Relaxed surfaces of TiZrSi3TeIn2 (Cmcm)

Miller indices refer to the conventional cell with roughly a = 3.6 Å, b = 48.2 Å, c = 3.6 Å. A slab's termination, or an adsorbate's site, needn't be the most stable one. Unless it was free, the lattice is the bulk crystal's, which may come from another functional.

A (010) slab (4 In, 6 Si, 2 Te, 2 Ti and 2 Zr atoms), relaxed in r2SCAN+rVV10 with the first 9 atoms held:
16
Lattice="3.6043 0 0 0 3.6164 0 0 0 36.998" pbc="T T F"
Ti 0 2.712 13.036
Si 1.802 0.904 13.599
Si 1.802 2.712 15.182
Ti 0 0.904 15.745
Si 1.802 0.904 17.745
Si 0 2.712 17.74
Zr 1.802 2.712 19.851
Te 0 0.904 21.281
In 1.802 2.712 23.63
Te 0 2.712 7.467
Zr 1.802 0.904 8.913
Si 0 0.904 11.04
Si 1.802 2.712 11.036
In 0 0.904 25.643
In 1.802 2.712 27.552
In 0 0.904 29.572

A (171) slab (20 In, 30 Si, 10 Te, 10 Ti and 10 Zr atoms), relaxed in r2SCAN+rVV10:
80
Lattice="5.1059 0 0 1.3064 25.9351 0 0 0 26.8153" pbc="T T F"
Te 4.398 2.162 7.174
Zr 1.846 1.041 7.666
In 1.931 9.532 7.944
Si 1.883 24.651 8.139
Si 4.424 24.641 8.153
In 3.527 5.095 8.346
Si 5.719 22.069 8.312
In 4.484 10.937 8.419
In 0.96 6.754 8.666
Te 4.445 13.906 8.755
Si 4.409 20.13 8.827
Ti 3.139 22.475 8.75
Ti 1.849 19.759 8.959
Si 3.179 17.48 9.2
Si 5.676 17.482 9.238
Zr 1.885 15.068 9.597
Zr 4.391 0.423 9.916
In 3.674 8.225 10.128
Te 1.838 1.871 10.346
Si 1.865 23.98 10.532
Si 4.412 23.985 10.535
Si 3.172 21.103 10.8
In 1.072 9.888 10.897
In 4.766 4.374 11.011
Ti 5.69 21.703 10.987
Ti 4.423 18.8 11.217
Te 1.898 12.775 11.407
Si 1.865 19.204 11.372
In 2.199 5.973 11.525
Si 3.145 16.488 11.534
Si 5.723 16.482 11.534
Zr 4.44 14.05 11.91
Zr 3.138 25.564 12.429
In 5.1 7.586 12.776
Te 4.381 0.94 12.888
Si 1.867 23.14 12.917
Si 4.438 23.136 12.905
Si 5.719 20.302 13.115
In 2.633 9.21 13.301
Ti 3.159 20.838 13.33
In 1.099 3.532 13.515
Ti 1.879 17.839 13.485
Si 4.425 18.375 13.701
Te 4.456 11.802 13.928
Si 3.17 15.538 13.898
Si 5.705 15.541 13.91
In 3.737 5.156 14.039
Zr 1.9 13.113 14.386
Zr 5.703 24.627 14.905
In 1.532 6.769 15.29
Si 1.892 22.189 15.281
Si 4.42 22.196 15.281
Si 3.172 19.473 15.443
Te 3.14 25.902 15.408
Ti 5.721 19.878 15.599
In 4.07 8.368 15.804
Ti 4.453 16.974 15.829
In 2.659 2.854 15.918
Si 1.865 17.574 16.015
Si 3.173 14.697 16.283
Si 5.732 14.693 16.28
Te 1.893 10.871 16.469
In 5.163 4.517 16.688
Zr 4.445 12.319 16.899
Zr 3.153 23.61 17.218
Si 1.858 21.197 17.615
Si 4.468 21.195 17.577
Ti 3.189 18.918 17.856
Si 5.735 18.547 17.988
In 2.771 5.988 18.149
Ti 1.899 16.202 18.065
Te 5.699 24.771 18.06
In 4.352 1.805 18.396
In 5.31 7.647 18.47
Si 4.425 16.608 18.503
Si 3.155 14.026 18.676
Si 5.719 14.036 18.663
In 1.8 3.21 18.871
Zr 1.885 11.701 19.149
Te 4.439 10.581 19.641

A (111) slab (20 In, 30 Si, 10 Te, 10 Ti and 10 Zr atoms), relaxed in r2SCAN+rVV10:
80
Lattice="5.1059 0 0 -1.2722 24.3807 0 0 0 26.8236" pbc="T T F"
Te 1.879 6.128 7.387
Si 0.614 21.199 7.684
Si 3.148 21.197 7.687
Si 4.431 0.737 7.794
Ti 1.883 1.14 8.01
Te -0.653 17.69 8.025
Zr 4.432 5.086 8.07
In 2.682 9.249 8.127
In 0.124 11.024 8.264
In 2.648 12.976 8.39
In 0.086 14.758 8.542
Zr 1.893 18.975 8.529
Si 1.859 23.282 8.698
Ti -0.689 22.952 9.027
Si 0.592 3.022 9.178
Si 3.177 3.021 9.178
Si 0.63 20.804 10.089
Si 3.16 20.816 10.091
Si 1.927 0.437 10.368
Ti 4.445 1.039 10.455
Zr 1.871 5.157 10.477
Te 4.418 6.585 10.45
In 1.216 9.095 10.793
In 3.727 10.89 10.901
Te 1.883 17.189 10.89
In 1.134 12.779 11.038
In 3.673 14.592 11.134
Zr -0.668 18.574 11.057
Ti 1.897 22.668 11.456
Si -0.666 23.235 11.534
Si 0.61 3.024 11.711
Si 3.158 3.02 11.7
Si 0.613 20.561 12.59
Si 3.167 20.559 12.591
Si 4.441 0.382 12.869
Ti 1.88 0.954 12.878
Zr 4.437 5.076 13.119
Te 1.882 6.46 13.185
In 4.483 8.757 13.248
In 1.901 10.779 13.347
In 4.426 12.666 13.476
In 1.844 14.688 13.576
Te -0.661 16.985 13.639
Zr 1.89 18.369 13.705
Ti -0.66 22.491 13.945
Si 1.886 23.064 13.955
Si 0.608 2.884 14.234
Si 3.16 2.886 14.232
Si 0.611 20.421 15.113
Si 3.168 20.425 15.124
Si 1.887 0.211 15.29
Ti 4.429 0.777 15.368
In 2.654 8.853 15.689
Zr 1.889 4.871 15.766
In 0.087 10.666 15.785
Te 4.444 6.256 15.934
In 2.599 12.555 15.923
In 0.005 14.35 16.03
Zr -0.65 18.288 16.347
Te 1.909 16.86 16.373
Ti 1.881 22.406 16.368
Si -0.706 23.008 16.456
Si 0.591 2.641 16.734
Si 3.167 2.63 16.733
Si 0.629 20.423 17.645
Si 3.15 20.424 17.646
Ti 1.91 0.493 17.797
Si 4.468 0.163 18.125
Zr 4.434 4.47 18.294
In 1.135 8.687 18.282
In 3.678 10.469 18.434
In 1.097 12.421 18.559
In 3.645 14.196 18.696
Te 1.874 5.755 18.798
Zr 1.895 18.359 18.753
Ti -0.663 22.305 18.813
Si 1.895 22.708 19.03
Si 0.607 2.247 19.14
Si 3.179 2.248 19.136
Te -0.658 17.317 19.437

A (111) slab (28 In, 42 Si, 14 Te, 14 Ti and 14 Zr atoms), relaxed in r2SCAN+rVV10:
112
Lattice="5.1059 0 0 -1.2722 24.3807 0 0 0 31.9224" pbc="T T F"
Te 1.896 6.07 7.322
Si 0.62 21.235 7.715
Si 3.148 21.243 7.712
Si 4.433 0.744 7.825
Ti 1.883 1.108 8.037
Zr 4.452 5.037 8.027
In 2.614 9.363 7.978
Te -0.646 17.736 7.995
In 0.028 11.103 8.09
In 2.548 13.035 8.216
In 0.022 14.766 8.429
Zr 1.901 19.011 8.537
Si 1.868 23.291 8.755
Ti -0.681 22.969 9.077
Si 0.595 2.986 9.182
Si 3.191 2.984 9.176
Si 0.639 20.831 10.116
Si 3.165 20.845 10.115
Si 1.931 0.441 10.42
Zr 1.882 5.135 10.41
Te 4.434 6.602 10.365
Ti 4.45 1.021 10.492
In 1.189 9.247 10.682
In 3.726 10.922 10.835
Te 1.89 17.185 10.856
In 1.132 12.774 10.975
In 3.657 14.484 11.034
Zr -0.662 18.595 11.041
Ti 1.902 22.68 11.528
Si -0.658 23.236 11.596
Si 0.623 3.012 11.711
Si 3.163 3.009 11.697
Si 0.614 20.576 12.607
Si 3.175 20.572 12.61
Si 4.449 0.387 12.928
Ti 1.888 0.965 12.94
Zr 4.437 5.092 13.027
Te 1.879 6.486 13.038
In 4.506 8.822 13.236
In 1.962 10.742 13.45
Te -0.67 16.976 13.537
In -0.616 12.702 13.586
In 1.89 14.646 13.575
Zr 1.887 18.366 13.665
Ti -0.66 22.484 14.024
Si 1.894 23.089 14.053
Si 0.608 2.932 14.246
Si 3.163 2.932 14.25
Si 0.609 20.379 15.13
Si 3.16 20.383 15.129
Si 1.88 0.227 15.385
Ti 4.429 0.849 15.433
Zr 1.878 4.98 15.644
Te 4.431 6.34 15.715
In 1.886 8.547 15.791
In 4.433 10.546 15.894
In 1.877 12.632 16.028
In -0.683 14.63 16.131
Te 1.879 16.838 16.208
Zr -0.674 18.198 16.279
Ti 1.881 22.329 16.489
Si -0.676 22.951 16.538
Si 0.594 2.798 16.793
Si 3.149 2.795 16.793
Si 0.596 20.246 17.677
Si 3.147 20.246 17.673
Si 4.416 0.089 17.87
Ti 1.864 0.694 17.899
Zr 4.423 4.812 18.257
In 4.419 8.531 18.347
In 1.82 10.475 18.336
Te 1.874 6.201 18.386
In 4.348 12.435 18.472
In 1.803 14.356 18.686
Te -0.675 16.692 18.884
Zr 1.872 18.085 18.895
Ti -0.684 22.213 18.982
Si 1.861 22.791 18.994
Si 0.59 2.602 19.315
Si 3.134 2.606 19.313
Si 0.581 20.166 20.212
Si 3.147 20.169 20.226
Si 0.589 24.323 20.326
Ti 4.408 0.498 20.394
Zr 1.866 4.583 20.881
In 2.653 8.694 20.888
In 0.072 10.403 20.948
Te 4.419 5.993 21.066
In 2.584 12.256 21.088
In 0.015 13.931 21.24
Ti 1.86 22.157 21.43
Zr -0.678 18.043 21.512
Si -0.727 22.736 21.503
Te 1.876 16.576 21.558
Si 0.565 2.346 21.806
Si 3.145 2.332 21.807
Si 0.609 20.192 22.74
Si 3.119 20.194 22.746
Ti 1.885 0.209 22.845
Si 3.17 24.267 23.168
Zr 4.409 4.167 23.385
In 1.182 8.412 23.493
In 3.762 10.143 23.706
In 1.175 12.075 23.832
Te 1.85 5.442 23.928
In 3.696 13.815 23.944
Zr 1.858 18.141 23.895
Ti -0.679 22.069 23.885
Si 1.877 22.434 24.097
Si 0.584 1.942 24.207
Si 3.162 1.934 24.211
Te -0.693 17.108 24.6

A (041) slab (16 In, 24 Si, 8 Te, 8 Ti and 8 Zr atoms), relaxed in r2SCAN+rVV10 with the first 26 atoms held:
64
Lattice="3.6043 0 0 1.8022 25.3989 0 0 0 29.0438" pbc="T T F"
Zr 3.604 15.787 12.1
Si 3.604 22.296 12.147
Te 3.604 3.258 12.151
In 1.802 9.787 12.204
Si 1.802 17.812 12.701
Si 1.802 24.748 12.876
In 3.604 7.373 13.373
Te 1.802 13.902 13.426
Si 3.604 20.263 13.43
Zr 1.802 1.373 13.477
Ti 1.802 22.32 14.041
Si 3.604 17.292 14.433
In 3.604 11.135 14.491
In 1.802 4.995 14.553
Si 3.604 24.237 14.61
Ti 1.802 19.209 15.003
Te 3.604 2.228 15.617
Zr 3.604 14.758 15.567
Si 3.604 21.266 15.614
In 1.802 8.758 15.671
Si 1.802 16.782 16.168
Si 1.802 23.718 16.342
In 3.604 6.343 16.84
Zr 1.802 0.343 16.944
Te 1.802 12.872 16.893
Si 3.604 19.233 16.897
Si 3.604 19.412 7.629
Te 3.604 3.532 8
In 1.802 5.963 8.251
Ti 1.802 21.321 8.255
Si 3.604 23.244 8.666
Zr 3.604 16.973 8.767
In 1.802 10.627 9.023
Si 1.802 18.937 9.248
Si 3.604 0.24 9.519
Te 1.802 14.945 9.789
In 3.604 8.175 9.916
Zr 1.802 2.342 9.957
Si 3.604 21.301 10.019
Ti 1.802 23.303 10.628
Si 3.604 18.36 11.022
In 3.604 12.282 11.059
Si 3.604 25.253 11.144
In 1.802 5.856 11.353
Ti 1.802 20.25 11.593
Ti 1.802 21.279 17.451
In 3.604 10.274 17.691
Si 3.604 16.276 17.9
In 1.802 3.848 17.985
Si 3.604 23.169 18.021
Ti 1.802 18.226 18.415
Si 3.604 20.228 19.025
In 1.802 7.955 19.128
Zr 3.604 13.788 19.087
Te 3.604 1.185 19.255
Si 1.802 15.89 19.524
Si 1.802 22.592 19.796
In 3.604 5.503 20.02
Zr 3.604 24.556 20.277
Si 3.604 18.286 20.377
In 3.604 10.167 20.793
Ti 1.802 20.208 20.789
Te 1.802 12.598 21.044
Si 3.604 22.117 21.415

A (171) slab (20 In, 30 Si, 10 Te, 10 Ti and 10 Zr atoms), relaxed in r2SCAN+rVV10 with the first 28 atoms held:
80
Lattice="5.1059 0 0 1.3064 25.9351 0 0 0 26.6877" pbc="T T F"
Zr 1.887 14.872 11.338
Zr 4.423 0.509 11.505
In 1.878 8.621 11.763
Te 1.87 1.851 11.998
Si 1.895 24.022 11.976
Si 4.448 24.027 11.978
Si 3.168 21.181 12.293
In 4.431 10.445 12.432
Ti 5.721 21.709 12.487
In 4.423 4.056 12.807
Ti 4.44 18.727 12.752
Si 1.887 19.255 12.946
Te 1.878 12.65 13.242
Si 3.159 16.414 13.263
Si 5.712 16.41 13.262
In 1.87 5.881 13.477
Zr 4.431 13.992 13.734
Zr 3.168 25.564 13.902
In 4.423 7.741 14.159
Te 4.414 0.971 14.394
Si 1.887 23.147 14.374
Si 4.44 23.142 14.373
Si 5.712 20.301 14.69
In 1.87 9.565 14.829
Ti 3.159 20.83 14.884
Ti 1.878 17.847 15.149
In 1.861 3.177 15.204
Si 4.431 18.376 15.343
Si 3.162 22.864 7.51
Ti 5.718 23.288 7.913
Si 1.869 20.94 8.048
In 3.819 5.701 8.134
Te 1.888 14.799 8.139
In 3.293 12.088 8.246
Ti 4.42 20.531 8.178
In 1.167 7.415 8.52
Si 3.148 18.277 8.534
Si 5.745 18.257 8.496
Te 4.437 2.367 8.814
Zr 4.439 15.867 8.945
Zr 1.875 1.235 9.255
In 3.673 9.013 9.252
Si 1.904 24.814 9.574
Si 4.43 24.815 9.578
In 0.967 10.795 9.695
Si 5.725 21.948 9.977
Ti 3.14 22.515 10.172
Ti 1.885 19.628 10.445
In 1.895 4.879 10.456
Si 4.436 20.028 10.598
Te 4.438 13.574 10.765
Si 3.173 17.31 10.866
Si 5.705 17.32 10.862
In 4.531 6.683 11.194
In 4.326 5.005 15.63
Si 3.171 15.55 15.637
Si 5.713 15.556 15.645
Te 4.45 11.741 15.753
Zr 1.895 13.157 16.21
Zr 5.719 24.627 16.371
In 1.465 7.063 16.56
Si 1.906 22.224 16.711
Si 4.423 22.22 16.721
Te 1.859 0.025 16.9
Ti 5.758 19.855 17.163
In 3.996 8.819 17.409
Ti 4.441 17.059 17.414
Si 3.211 19.438 17.388
Si 1.883 17.462 17.794
Si 3.167 14.864 17.998
Si 5.716 14.85 18.048
In 1.016 4.195 18.092
In 4.439 1.614 18.157
In 3.55 5.771 18.44
Zr 4.457 12.517 18.456
Zr 3.179 23.598 18.704
Te 1.906 11.337 18.822
Si 1.926 21.2 18.915
Si 4.455 21.212 18.934
Te 5.731 24.767 19.509

A (151) slab (20 In, 30 Si, 10 Te, 10 Ti and 10 Zr atoms), relaxed in r2SCAN+rVV10 with the first 32 atoms held:
80
Lattice="5.1059 0 0 -1.2551 25.1699 0 0 0 27.1375" pbc="T T F"
In 4.423 9.336 11.351
Ti 1.878 19.49 11.373
Si -0.675 20.035 11.516
In 1.87 11.215 11.843
Zr 1.861 1.236 11.867
Si 0.598 17.237 12.102
Si 3.151 17.232 12.101
Te 4.414 2.619 12.229
Te 4.423 13.488 12.439
Si -0.675 24.045 12.567
Si 1.878 24.04 12.566
In 1.861 4.892 12.825
Zr 1.87 14.871 12.801
Si 3.151 21.242 13.152
In 4.414 6.771 13.317
Ti 0.598 21.787 13.295
In 1.861 8.688 13.82
Ti -0.683 18.843 13.843
Si 1.87 19.387 13.985
Zr 4.406 0.589 14.336
In 4.414 10.568 14.313
Si 0.589 16.585 14.57
Si 3.142 16.59 14.572
Te 1.853 1.972 14.699
Te 1.861 12.841 14.908
Si -0.683 23.393 15.035
Si 1.87 23.398 15.037
In 4.406 4.244 15.294
Zr -0.692 14.223 15.271
Si 0.589 20.595 15.622
In 1.853 6.124 15.787
Ti 3.142 21.139 15.764
Te -0.663 15.531 7.04
Si 1.937 24.919 7.767
Si -0.653 24.992 7.785
Zr 1.891 16.271 7.98
Si 3.191 22.591 8.146
In 1.871 6.138 8.179
In 4.428 7.982 8.495
Ti 0.583 22.929 8.547
Si 1.859 20.671 8.903
In 1.876 9.833 9.009
Ti -0.714 20.24 9.037
In 4.428 11.72 9.169
Zr 4.428 1.661 9.294
Te 1.874 3.023 9.269
Si 0.613 17.985 9.602
Si 3.158 17.975 9.628
Te 1.878 14.156 9.836
Si -0.68 24.6 10.171
Si 1.896 24.599 10.171
Zr -0.674 15.569 10.269
In 4.419 5.433 10.4
Si 0.64 21.813 10.752
Ti 3.155 22.389 10.883
In 1.867 7.387 11.017
In 4.409 8.073 16.12
Ti 1.865 18.24 16.254
Si -0.726 18.817 16.385
In 1.856 10.027 16.737
Zr 0.589 25.06 16.868
Si 0.594 16.03 16.967
Si 3.124 16.031 16.967
Te 4.398 1.304 17.302
Si -0.699 22.644 17.536
Si 1.862 22.655 17.51
Zr 1.848 13.799 17.843
Te 4.401 12.437 17.869
In 1.847 3.74 17.968
In 4.399 5.627 18.128
Ti 0.628 20.389 18.1
Si 3.162 19.959 18.234
In 1.847 7.478 18.642
Ti -0.669 17.701 18.591
In 4.404 9.322 18.959
Si 1.829 18.039 18.992
Zr 3.13 24.359 19.157
Si 0.568 15.638 19.352
Si 3.083 15.711 19.37
Te 0.578 25.098 20.097

A (151) slab (20 In, 30 Si, 10 Te, 10 Ti and 10 Zr atoms), relaxed in r2SCAN+rVV10:
80
Lattice="5.1059 0 0 -1.2551 25.1699 0 0 0 26.8449" pbc="T T F"
In 2.272 10.423 7.144
Te 4.422 3.341 7.633
Si -0.68 21.28 7.7
Ti 1.869 20.879 7.792
In -0.296 8.902 8.06
Te -0.703 15.125 8.121
Zr 1.865 2.213 8.175
Si 0.551 18.71 8.283
Si 3.164 18.722 8.277
Si -0.691 25.139 8.845
Zr 1.858 16.317 8.874
Si 1.899 25.144 8.888
In 2.217 7.496 8.985
Si 3.143 22.681 9.185
In 4.04 12.3 9.263
Ti 0.586 22.995 9.593
In 4.674 5.78 9.664
In 1.435 10.72 10.092
Ti -0.672 20.217 10.15
Si 1.911 20.725 10.243
Zr 4.427 1.852 10.499
Si 0.607 17.939 10.659
Si 3.126 17.946 10.663
Te 1.875 3.332 10.755
Te 1.868 14.199 10.876
In 4.071 9.274 11.174
Zr -0.694 15.547 11.252
Si -0.651 24.696 11.29
Si 1.887 24.712 11.307
Si 0.608 21.888 11.856
In 1.568 7.664 11.984
Ti 3.162 22.466 11.958
Ti 1.867 19.48 12.471
Si -0.676 20.015 12.636
In 4.189 6.204 12.699
Zr 1.862 1.285 13.046
In 2.033 11.225 12.957
Si 0.579 17.206 13.1
Si 3.149 17.206 13.101
Te 4.416 2.628 13.388
Te 4.421 13.479 13.457
Si -0.673 24.071 13.744
Si 1.897 24.071 13.745
Zr 1.869 14.823 13.798
In 1.698 4.883 13.888
In -0.458 9.904 14.146
Si 3.152 21.262 14.209
Ti 0.609 21.797 14.374
In 2.163 8.443 14.861
Ti -0.686 18.811 14.887
Si 1.868 19.389 14.989
Si 0.589 16.565 15.538
Zr 4.425 0.56 15.593
Si 3.127 16.581 15.555
In -0.34 6.833 15.671
Te 1.864 1.908 15.969
Te 1.856 12.775 16.09
Si -0.65 23.331 16.182
Si 1.869 23.338 16.186
Zr -0.695 14.256 16.346
Si 0.565 20.552 16.602
Ti 3.148 21.06 16.695
In 2.296 5.387 16.753
In 4.163 10.328 17.18
Ti 1.89 18.282 17.251
In 4.797 3.807 17.582
Si -0.667 18.597 17.66
In 1.514 8.611 17.859
Si 0.577 16.133 17.957
Si 3.167 16.138 18
Zr 0.618 24.96 17.971
Si -0.688 22.555 18.568
Si 1.925 22.567 18.562
Te 4.434 0.982 18.724
Zr 1.867 13.894 18.67
In 4.027 7.205 18.784
Si 3.156 19.997 19.145
Ti 0.607 20.398 19.053
Te 4.415 12.766 19.211
In 1.459 5.684 19.701

A (131) slab (20 In, 30 Si, 10 Te, 10 Ti and 10 Zr atoms), relaxed in r2SCAN+rVV10:
80
Lattice="5.1059 0 0 1.2893 24.6466 0 0 0 27.1736" pbc="T T F"
Te 4.378 5.29 7.071
Zr 1.824 4.227 7.711
Si 1.874 22.749 7.823
Ti 4.426 22.368 7.957
In 5.451 13.063 8.161
In 3.387 8.08 8.338
In 0.812 9.748 8.434
Si 0.55 2.048 8.582
Si 3.129 2.066 8.645
Si 5.738 20.277 8.649
Si 3.119 20.258 8.657
Te 1.903 16.654 8.893
In 2.947 11.793 8.967
Si 5.692 24.288 9.171
Zr 4.448 17.941 9.457
Ti 3.132 24.638 9.55
Zr 4.405 4.072 10.049
Te 1.843 5.543 10.191
Ti 1.89 21.934 10.369
Si 4.471 22.445 10.412
In 1.915 14.151 10.792
In 4.938 8.047 10.98
Si 0.595 1.846 11.073
Si 3.134 1.861 11.091
Si 3.187 19.716 11.092
Si 5.703 19.723 11.099
In 2.374 9.623 11.225
In 4.934 11.647 11.264
Te 4.46 16.002 11.645
Zr 1.902 17.385 11.906
Si 3.163 23.758 11.908
Ti 5.713 24.338 11.953
Zr 1.848 3.759 12.675
Ti 4.435 21.423 12.748
Te 4.398 5.086 12.857
Si 1.888 21.968 12.864
In 2.217 11.747 13.3
In 1.676 7.205 13.375
Si 0.58 1.46 13.58
Si 3.148 1.458 13.583
Si 3.162 19.222 13.591
Si 5.729 19.22 13.593
In 4.634 13.475 13.798
In 4.092 8.933 13.874
Te 1.912 15.594 14.316
Si 5.711 23.359 14.31
Ti 3.164 23.904 14.425
Zr 4.461 16.921 14.499
Ti 1.886 20.988 15.22
Zr 4.407 3.296 15.267
Si 4.436 21.568 15.266
Te 1.85 4.678 15.529
In 1.376 9.033 15.91
In 3.936 11.058 15.949
Si 0.607 0.958 16.074
Si 3.123 0.964 16.082
Si 3.175 18.819 16.083
Si 5.715 18.834 16.1
In 1.372 12.633 16.193
In 4.395 6.529 16.381
Si 3.128 22.882 16.761
Ti 5.708 23.392 16.805
Te 4.467 15.137 16.982
Zr 1.905 16.609 17.124
Ti 4.467 20.689 17.624
Zr 1.862 2.739 17.716
Si 1.907 21.039 18.003
In 3.363 8.887 18.206
Te 4.406 4.026 18.281
Si 0.572 0.403 18.525
Si 3.19 0.422 18.516
Si 3.18 18.614 18.529
Si 5.76 18.632 18.592
In 5.498 10.932 18.74
In 2.923 12.6 18.835
In 0.859 7.617 19.012
Ti 3.173 22.959 19.217
Si 5.725 22.577 19.351
Zr 4.485 16.453 19.463
Te 1.932 15.39 20.102

A (131) slab (28 In, 42 Si, 14 Te, 14 Ti and 14 Zr atoms), relaxed in r2SCAN+rVV10:
112
Lattice="5.1059 0 0 1.2893 24.6466 0 0 0 32.2174" pbc="T T F"
Te 4.384 4.936 6.762
Zr 1.83 3.98 7.526
In 0.971 9.242 7.865
Si 1.866 22.563 7.872
In 3.502 7.689 7.951
Ti 4.416 22.235 8.018
In 3.526 11.13 8.208
Si 0.55 1.846 8.486
Si 3.129 1.865 8.546
In 0.951 12.57 8.501
Si 3.112 20.157 8.749
Si 5.747 20.179 8.739
Te 1.9 16.588 9.001
Si 5.695 24.144 9.198
Zr 4.448 17.857 9.581
Ti 3.133 24.489 9.551
Zr 4.398 3.93 9.854
Te 1.832 5.437 9.925
Ti 1.893 21.853 10.455
Si 4.47 22.343 10.485
In 1.956 9.924 10.684
In 4.532 8.202 10.773
In 1.921 14.053 10.928
Si 0.599 1.751 10.981
Si 3.139 1.762 10.998
In 4.41 11.942 11.245
Si 3.187 19.659 11.198
Si 5.703 19.666 11.201
Te 4.458 15.943 11.773
Zr 1.897 17.342 12.006
Si 3.169 23.712 11.953
Ti 5.714 24.285 11.982
Zr 1.863 3.727 12.464
Te 4.413 5.129 12.58
Ti 4.438 21.386 12.848
In 1.901 7.486 12.86
Si 1.895 21.948 12.952
In 1.875 11.442 13.301
Si 0.589 1.471 13.501
Si 3.15 1.467 13.505
In 4.431 9.431 13.65
Si 3.162 19.18 13.697
Si 5.723 19.18 13.697
In 4.44 13.002 14.208
Te 1.887 15.511 14.348
Si 5.714 23.353 14.389
Ti 3.162 23.947 14.484
Zr 4.439 16.88 14.599
Zr 4.413 3.402 15.047
Te 1.861 4.779 15.231
Ti 1.878 20.966 15.292
Si 4.436 21.581 15.377
In 1.874 9.077 15.592
In 4.413 7.098 15.911
Si 0.585 1.114 16.013
Si 3.139 1.117 16.018
Si 3.154 18.77 16.199
Si 5.707 18.773 16.204
In 1.88 12.789 16.306
In 4.418 10.81 16.625
Si 3.146 22.952 16.84
Ti 5.704 23.567 16.925
Te 4.432 15.108 16.986
Zr 1.879 16.484 17.171
Zr 1.853 3.007 17.618
Ti 4.42 20.586 17.734
Si 1.867 21.181 17.828
Te 4.406 4.376 17.869
In 1.853 6.885 18.009
Si 0.569 0.707 18.52
Si 3.131 0.707 18.52
In 1.861 10.456 18.567
Si 3.143 18.42 18.712
Si 5.704 18.416 18.716
In 4.418 8.444 18.917
Si 5.687 22.586 19.266
In 4.391 12.4 19.358
Ti 3.144 23.147 19.369
Te 1.879 14.758 19.637
Zr 4.429 16.16 19.753
Zr 4.395 2.545 20.212
Ti 1.868 20.248 20.235
Si 4.413 20.821 20.264
Te 1.835 3.944 20.444
Si 0.589 0.221 21.016
Si 3.106 0.228 21.02
In 1.883 7.945 20.973
Si 3.154 18.125 21.219
Si 5.694 18.135 21.236
In 4.372 5.834 21.29
In 1.761 11.685 21.444
In 4.337 9.963 21.533
Si 3.112 22.191 21.732
Ti 5.689 22.68 21.763
Te 4.46 14.45 22.292
Zr 1.895 15.957 22.364
Zr 1.845 2.03 22.636
Ti 4.449 20.044 22.667
Si 1.887 20.39 23.02
Te 4.393 3.299 23.216
Si 1.835 24.354 23.478
Si 4.47 24.376 23.468
In 5.341 7.317 23.717
Si 3.164 18.021 23.671
Si 5.742 18.041 23.732
In 2.767 8.757 24.01
Ti 3.166 22.299 24.199
In 2.791 12.198 24.267
Si 5.716 21.97 24.346
In 5.321 10.645 24.352
Zr 4.462 15.907 24.692
Te 1.908 14.95 25.455

A (131) slab (20 In, 30 Si, 10 Te, 10 Ti and 10 Zr atoms), relaxed in r2SCAN+rVV10:
80
Lattice="5.1059 0 0 1.2893 24.6466 0 0 0 27.3909" pbc="T T F"
In 1.532 12.315 7.228
Te 4.443 17.064 7.819
Si 3.142 20.638 7.761
Si 5.718 20.639 7.752
Si 3.16 24.55 8.203
Te 4.417 5.391 8.338
In 4.075 10.914 8.278
Zr 1.886 18.341 8.422
Ti 4.429 0.293 8.459
Zr 1.867 4.25 8.918
Si 1.857 22.639 8.937
In 4.805 14.308 9.133
Ti 4.413 22.282 9.239
In 1.552 9.571 9.301
Si 0.613 2.076 9.783
Si 3.141 2.077 9.787
In 4.185 7.975 10.138
Si 3.157 20.059 10.123
Si 5.74 20.053 10.117
In 2.292 12.867 10.167
Te 1.889 16.388 10.637
Si 5.762 24.025 10.739
Zr 4.446 17.753 10.906
Ti 3.176 24.626 10.878
Zr 4.422 4.098 11.29
Te 1.868 5.575 11.405
In 4.766 11.556 11.376
Ti 1.897 21.794 11.638
Si 4.439 22.348 11.762
Si 0.601 1.841 12.293
Si 3.161 1.843 12.302
In 2.153 10.016 12.287
Si 3.165 19.597 12.591
Si 5.718 19.603 12.591
In 1.731 13.647 12.981
In 4.645 8.624 13.113
Si 3.17 23.754 13.226
Te 4.434 15.944 13.299
Ti 5.717 24.323 13.286
Zr 1.882 17.314 13.509
Zr 1.883 3.763 13.882
Te 4.437 5.133 14.092
Ti 4.444 21.4 14.105
Si 1.884 21.97 14.165
In 4.226 12.453 14.278
In 2.034 7.43 14.409
Si 0.6 1.48 14.8
Si 3.153 1.474 14.8
In 1.612 11.061 15.104
Si 3.164 19.236 15.097
Si 5.71 19.234 15.089
Si 5.721 23.376 15.628
Ti 3.158 23.929 15.753
In 4.105 9.52 16.015
Te 1.898 15.501 15.986
Zr 4.449 16.979 16.101
Zr 4.425 3.324 16.485
Ti 1.878 21.098 16.513
Si 4.398 21.699 16.652
Te 1.876 4.689 16.754
In 1.473 8.21 17.224
Si 0.609 1.017 17.268
Si 3.131 1.024 17.274
In 4.686 13.102 17.253
Si 3.152 19.001 17.608
Si 5.73 18.999 17.604
In 2.213 11.505 18.09
Ti 5.747 23.441 18.152
In 4.066 6.769 18.258
Zr 1.898 16.827 18.473
Si 3.198 23.084 18.454
Ti 4.442 20.784 18.932
Zr 1.88 2.736 18.969
In 4.796 10.162 19.112
Te 4.454 15.685 19.053
Si 1.895 21.173 19.188
Si 0.623 0.439 19.63
Si 3.153 0.438 19.639
Te 4.429 4.013 19.572
In 2.233 8.761 20.163
